Relaxed structures: GaAs/Al0.625Ga0.375As0.8125P0.1875 on GaAs(001)

Each layer is strained to the substrate's lattice, and an alloy is one quasirandom cell.

A superlattice of the two layers (Al15As43Ga33P5), relaxed in r2SCAN:
96
Lattice="7.9917 0 0 0 7.9917 0 0 0 33.7298" pbc="T T T"
Ga 3.996 0 0.715
Ga 4.005 3.994 0.701
Ga 7.98 4.039 0.672
Ga 7.991 7.948 0.688
As 1.99 4.004 2.093
As 6 4.004 2.112
As 1.991 7.984 2.112
As 6 7.983 2.114
Ga 1.988 2.001 3.512
Ga 6.003 1.998 3.517
Ga 1.998 5.99 3.525
Ga 5.993 5.994 3.532
As 0.001 1.999 4.941
As 3.994 2 4.923
As 0.001 5.992 4.942
As 3.994 5.992 4.941
Ga 3.995 0.003 6.348
Ga 0.001 0 6.354
Ga 0 3.996 6.357
Ga 3.996 3.992 6.351
As 1.999 0.001 7.767
As 5.993 0.001 7.767
As 1.999 3.995 7.767
As 5.993 3.995 7.768
Ga 1.998 1.998 9.182
Ga 5.994 1.999 9.184
Ga 1.999 5.994 9.181
Ga 5.993 5.993 9.183
As 0.002 1.999 10.596
As 3.994 2 10.595
As 0.002 5.993 10.598
As 3.994 5.993 10.597
Ga 0.001 0.002 12.009
Ga 3.995 0.002 12.006
Ga 0.005 3.994 12.014
Ga 3.992 3.995 12.012
As 2.001 0.004 13.422
As 5.991 0.003 13.418
As 2 3.993 13.44
As 5.993 3.993 13.419
Ga 5.99 1.999 14.837
Ga 2.001 6.004 14.841
Ga 5.992 5.993 14.823
Ga 2.002 1.989 14.858
As 7.983 6.007 16.248
As 4.006 1.985 16.278
As 7.982 1.988 16.259
As 4.006 6.007 16.252
Al 7.988 4.002 17.639
Ga 3.999 4.01 17.66
Al 4.043 7.977 17.705
Al 7.946 7.989 17.684
As 1.988 4.001 19.06
As 6.003 4 19.064
As 1.991 7.986 19.058
P 6.003 7.983 19.068
Al 5.994 1.955 20.426
Al 2 1.996 20.46
Ga 1.952 5.995 20.487
Ga 6.035 6.031 20.456
As 7.984 1.992 21.843
As 4.001 6.001 21.843
P 7.984 6.003 21.842
As 4.005 1.991 21.857
Ga 7.986 4.043 23.206
Al 0 7.95 23.217
Ga 4.002 4.007 23.259
Ga 3.996 7.981 23.271
As 1.982 4.013 24.658
As 6.011 4.012 24.657
As 1.979 7.976 24.659
As 6.013 7.976 24.658
Al 6.002 1.999 26.045
Al 1.99 1.993 26.054
Al 1.956 6 26.099
Al 6.036 5.993 26.09
As 4.003 1.987 27.467
As 7.986 1.99 27.468
As 4.002 6.003 27.46
P 7.985 6.004 27.462
Al 7.988 4.044 28.813
Ga 3.998 4.007 28.868
Al 7.95 7.947 28.854
Al 4.041 7.977 28.904
As 1.983 7.977 30.245
P 6.013 7.973 30.249
As 1.976 4.007 30.252
As 6.015 4.008 30.255
Al 6.006 1.949 31.599
Al 1.987 1.992 31.639
Ga 1.949 5.996 31.685
Ga 6.04 6.034 31.654
As 4.006 1.989 33.016
As 7.982 1.99 33.036
As 4.002 6.001 33.034
P 7.983 6.002 33.04
